Relaxed structures: P4/mbm YB4(100) on P-6m2 WC(10-10)

3 cells of YB4(100) on 10 of WC(10-10), with [011] along [1-213]; the film is strained by −0.4% and −3.3% in the plane and +0.5% along its normal. The learned potential PET-MAD placed the film on the substrate, for up to three pairs of terminations. DFT then relaxed up to 6 Å on each side of the interface, with the rest of the substrate held and the rest of the film rigid, and the same atoms of each slab alone.

The interface (96 B, 50 C, 50 W and 24 Y atoms), relaxed in r2SCAN+rVV10:
220
Lattice="5.6658 5.8098 0 -5.6658 8.7147 0 0 0 40.32" pbc="T T F"
W -0.002 2.905 7.33
W 2.83 2.905 7.33
W -2.835 5.809 7.33
W -0.002 5.809 7.33
W 2.83 5.809 7.33
W 5.663 5.809 7.33
W -2.835 8.714 7.33
W -0.002 8.714 7.33
W 2.83 8.714 7.33
W -0.002 11.619 7.33
C 1.413 1.452 8.057
C -1.42 4.357 8.057
C 1.413 4.357 8.057
C 4.246 4.357 8.057
C -4.253 7.262 8.057
C -1.42 7.262 8.057
C 1.413 7.262 8.057
C 4.246 7.262 8.057
C -1.42 10.167 8.057
C 1.413 10.167 8.057
W -0.001 1.452 9.761
W -0.002 4.357 9.761
W 2.831 4.357 9.761
W -2.834 7.262 9.761
W -0.002 7.262 9.761
W 2.831 7.262 9.761
W -2.834 10.167 9.761
W -0.001 10.167 9.761
W 2.831 10.167 9.761
W -0.001 13.072 9.761
C -1.421 2.905 10.617
C 1.411 2.905 10.617
C -1.422 5.81 10.617
C 1.411 5.81 10.617
C 4.244 5.81 10.617
C -4.254 8.715 10.617
C -1.422 8.715 10.617
C 1.411 8.715 10.617
C -1.421 11.62 10.617
C 1.411 11.62 10.617
W 0 0 12.291
W 0 2.905 12.291
W 2.833 2.905 12.291
W -2.833 5.81 12.291
W 0 5.81 12.291
W 2.833 5.81 12.291
W -2.833 8.715 12.291
W 0 8.715 12.291
W 2.833 8.715 12.291
W 0 11.62 12.291
C 1.416 1.453 13.13
C -1.416 4.357 13.13
C 1.416 4.357 13.13
C 4.249 4.357 13.13
C -4.249 7.262 13.13
C -1.416 7.262 13.13
C 1.416 7.262 13.13
C 4.249 7.262 13.13
C -1.416 10.167 13.13
C 1.416 10.167 13.13
W 0.001 1.462 14.801
W 2.837 4.349 14.821
W 0.001 4.354 14.799
W -2.835 7.252 14.794
W 0 7.259 14.792
W 2.835 7.265 14.803
W -2.83 10.174 14.806
W -0.002 10.175 14.821
W 2.83 10.165 14.807
W -0.003 13.057 14.824
C 1.42 2.905 15.644
C -1.417 5.799 15.623
C 1.424 5.805 15.619
C -4.246 8.703 15.592
C -1.417 8.724 15.619
C 1.416 8.715 15.632
C -1.419 2.903 15.657
C 4.251 5.815 15.655
C -1.412 11.625 15.739
C 1.409 11.601 15.674
W 0 0.001 17.278
W 0.023 2.932 17.338
W -2.824 5.79 17.328
W 0.007 5.798 17.31
W 2.842 5.811 17.295
W -2.856 8.684 17.258
W -0.013 8.695 17.274
W 2.844 8.72 17.338
W 2.81 2.893 17.392
W -0.009 11.604 17.44
C -1.425 4.377 17.946
C -1.428 7.257 17.863
C -4.284 10.118 17.927
C 1.482 4.385 17.982
C -4.266 7.236 17.988
C 1.405 7.262 17.977
C -1.517 10.107 18.231
C 1.388 10.08 18.158
C 4.342 7.349 18.302
C 4.301 4.455 18.544
B 1.398 9.526 19.628
B -0.774 2.126 19.74
B -2.181 10.083 19.698
Y 2.568 6.616 19.997
Y -4.87 8.471 20.008
Y -1.095 7.519 20.064
B 4.123 4.301 20.245
B -0.235 3.68 20.689
B 0.239 5.265 20.676
B -2.046 11.485 20.724
B 0.594 2.196 20.87
B -3.467 6.294 20.853
B -3.489 10.58 20.865
B 1.743 10.569 20.939
B -1.656 2.796 21.033
B 2.472 9.013 20.968
B 0.306 9.624 21.028
B -1.215 10.036 21.105
B 4.825 7.09 21.348
B -2.669 9.132 21.291
B 1.061 8.119 21.427
B 4.375 5.447 21.613
B 0.592 6.492 21.746
B -3.134 7.579 21.771
B -0.424 2.709 22.254
Y 1.944 4.11 22.328
B 1.466 9.536 22.328
B -2.35 10.563 22.259
Y -1.761 5.043 22.431
Y 0.056 11.872 22.416
B 4.269 5.157 23.339
Y 2.927 7.569 23.338
Y -4.62 9.511 23.331
B 0.508 6.177 23.409
B -3.255 7.162 23.411
Y -0.845 8.564 23.36
B -0.329 3.091 23.968
B 1.549 9.879 24.012
B -2.269 10.846 23.985
B 0.125 4.693 24.355
B -3.653 5.671 24.36
B -1.788 12.436 24.35
B 3.095 5.22 24.612
B 1.563 5.603 24.622
B -0.68 6.194 24.639
B -2.212 6.579 24.634
B -4.461 7.161 24.632
B -0.336 13.345 24.613
B 4.534 6.127 24.892
B 0.764 7.096 24.928
B -3.02 8.068 24.942
B -0.674 1.922 25.255
B 1.215 8.7 25.255
B -2.562 9.668 25.255
Y 1.73 3.267 25.934
Y -2.047 4.235 25.934
B 4.15 4.666 25.879
B 0.373 5.634 25.879
B -3.404 6.603 25.879
Y -0.159 11.013 25.934
B -0.573 2.246 26.939
Y 2.674 6.657 26.885
Y -1.103 7.625 26.885
Y -4.88 8.594 26.885
B 1.316 9.024 26.939
B -2.461 9.992 26.939
B 4.05 4.341 27.563
B 0.273 5.31 27.563
B -3.505 6.278 27.563
B -0.185 3.709 27.914
B 1.704 10.487 27.914
B -2.074 11.455 27.914
B 0.615 2.216 28.19
B -1.627 2.802 28.188
B 2.504 8.994 28.19
B 0.261 9.58 28.188
B -1.273 9.962 28.19
B -3.516 10.548 28.188
B -0.83 1.313 28.462
B 1.059 8.091 28.462
B -2.719 9.059 28.462
B 4.377 5.53 28.837
B 0.599 6.498 28.837
B -3.178 7.467 28.837
B -0.439 2.765 29.421
B 1.449 9.543 29.421
B -2.328 10.511 29.421
Y 1.982 4.185 29.514
Y -1.796 5.153 29.514
Y 0.093 11.931 29.514
B 4.269 5.161 30.515
B 0.491 6.13 30.515
B -3.286 7.098 30.515
Y 2.902 7.507 30.49
Y -0.876 8.476 30.49
Y -4.653 9.444 30.49
B -0.355 3.083 31.114
B 1.534 9.861 31.114
B -2.243 10.829 31.114
B 0.109 4.687 31.418
B -3.668 5.655 31.418
B -1.779 12.433 31.418
B 3.089 5.21 31.808
B 1.546 5.596 31.805
B -0.688 6.178 31.808
B -2.231 6.565 31.805
B -4.466 7.146 31.808
B -0.342 13.343 31.805
B -0.693 1.893 32.221
B 4.521 6.099 32.176
B 0.744 7.067 32.176
B -3.033 8.035 32.176
B 1.195 8.671 32.221
B -2.582 9.639 32.221
Y 1.748 3.276 32.998
Y -2.029 4.245 32.998
B 4.1 4.526 33.001
B 0.323 5.494 33.001
B -3.454 6.462 33.001
Y -0.141 11.023 32.998

The strained slab of P4/mbm YB4(100) alone (96 B and 24 Y atoms), relaxed in r2SCAN+rVV10:
120
Lattice="5.6658 5.8098 0 -5.6658 8.7147 0 0 0 26.88" pbc="T T F"
B -0.625 2.056 6.823
Y 2.731 6.68 6.809
Y -1.047 7.648 6.809
Y -4.824 8.617 6.809
B 1.263 8.834 6.823
B -2.514 9.803 6.823
B -0.198 3.647 7.66
B 4.016 4.279 7.671
B 0.238 5.247 7.671
B -3.539 6.216 7.671
B 1.691 10.426 7.659
B -2.086 11.394 7.659
B 0.602 2.167 8.023
B -1.63 2.752 8.018
B 2.49 8.946 8.023
B 0.259 9.53 8.018
B -1.287 9.914 8.023
B -3.518 10.498 8.018
B 4.835 7.079 8.415
B 1.058 8.047 8.415
B -2.719 9.015 8.416
B 4.365 5.478 8.746
B 0.588 6.446 8.746
B -3.189 7.414 8.746
B -0.45 2.699 9.317
B 1.438 9.477 9.317
B -2.339 10.445 9.317
Y 1.952 4.082 9.358
Y -1.825 5.05 9.358
Y 0.064 11.828 9.358
Y 2.925 7.529 10.345
Y -0.852 8.498 10.345
Y -4.629 9.466 10.345
B 4.287 5.162 10.428
B 0.509 6.131 10.428
B -3.268 7.099 10.428
B -0.338 3.066 11.016
B 1.551 9.845 11.016
B -2.226 10.813 11.017
B 0.115 4.661 11.389
B 2.003 11.439 11.389
B -1.774 12.408 11.389
B 3.093 5.186 11.657
B 1.558 5.568 11.651
B -0.684 6.154 11.657
B -2.219 6.536 11.651
B -4.461 7.122 11.657
B -0.33 13.314 11.651
B 4.534 6.093 11.947
B 0.757 7.061 11.947
B -3.02 8.03 11.947
B -0.675 1.887 12.284
B 1.213 8.665 12.284
B -2.564 9.634 12.284
B 4.148 4.632 12.909
B 0.371 5.6 12.909
B -3.406 6.568 12.909
Y 1.728 3.232 12.964
Y -2.049 4.201 12.964
Y -0.16 10.979 12.964
Y 2.672 6.623 13.915
Y -1.105 7.591 13.915
Y -4.882 8.559 13.915
B -0.574 2.211 13.969
B 1.314 8.989 13.969
B -2.463 9.958 13.969
B 4.048 4.307 14.593
B 0.271 5.275 14.593
B -3.506 6.244 14.593
B -0.187 3.674 14.944
B 1.702 10.453 14.944
B -2.075 11.421 14.944
B 0.614 2.181 15.219
B -1.629 2.768 15.218
B 2.502 8.96 15.219
B 0.259 9.546 15.218
B -1.275 9.928 15.219
B -3.518 10.514 15.218
B -0.832 1.278 15.491
B 1.057 8.057 15.491
B -2.72 9.025 15.491
B 4.375 5.496 15.867
B 0.597 6.464 15.867
B -3.18 7.432 15.867
B -0.441 2.73 16.451
Y 1.98 4.151 16.543
Y -1.797 5.119 16.543
B 1.447 9.508 16.451
B -2.33 10.477 16.451
Y 0.091 11.897 16.543
B 4.267 5.127 17.544
B 0.49 6.095 17.544
B -3.288 7.063 17.544
Y 2.9 7.473 17.519
Y -0.877 8.441 17.519
Y -4.655 9.409 17.519
B -0.357 3.048 18.143
B 1.532 9.826 18.143
B -2.245 10.795 18.143
B 0.108 4.653 18.447
B 1.996 11.431 18.447
B -1.781 12.399 18.447
B 3.087 5.175 18.837
B 1.545 5.562 18.834
B -0.69 6.144 18.837
B -2.233 6.53 18.834
B -4.467 7.112 18.837
B -0.344 13.309 18.834
B 4.519 6.064 19.206
B 0.742 7.032 19.206
B -3.035 8.001 19.206
B -0.695 1.859 19.251
B 1.193 8.637 19.251
B -2.584 9.605 19.251
Y 1.746 3.242 20.027
Y -2.031 4.21 20.027
B 4.098 4.491 20.03
B 0.321 5.46 20.03
B -3.456 6.428 20.03
Y -0.143 10.988 20.027
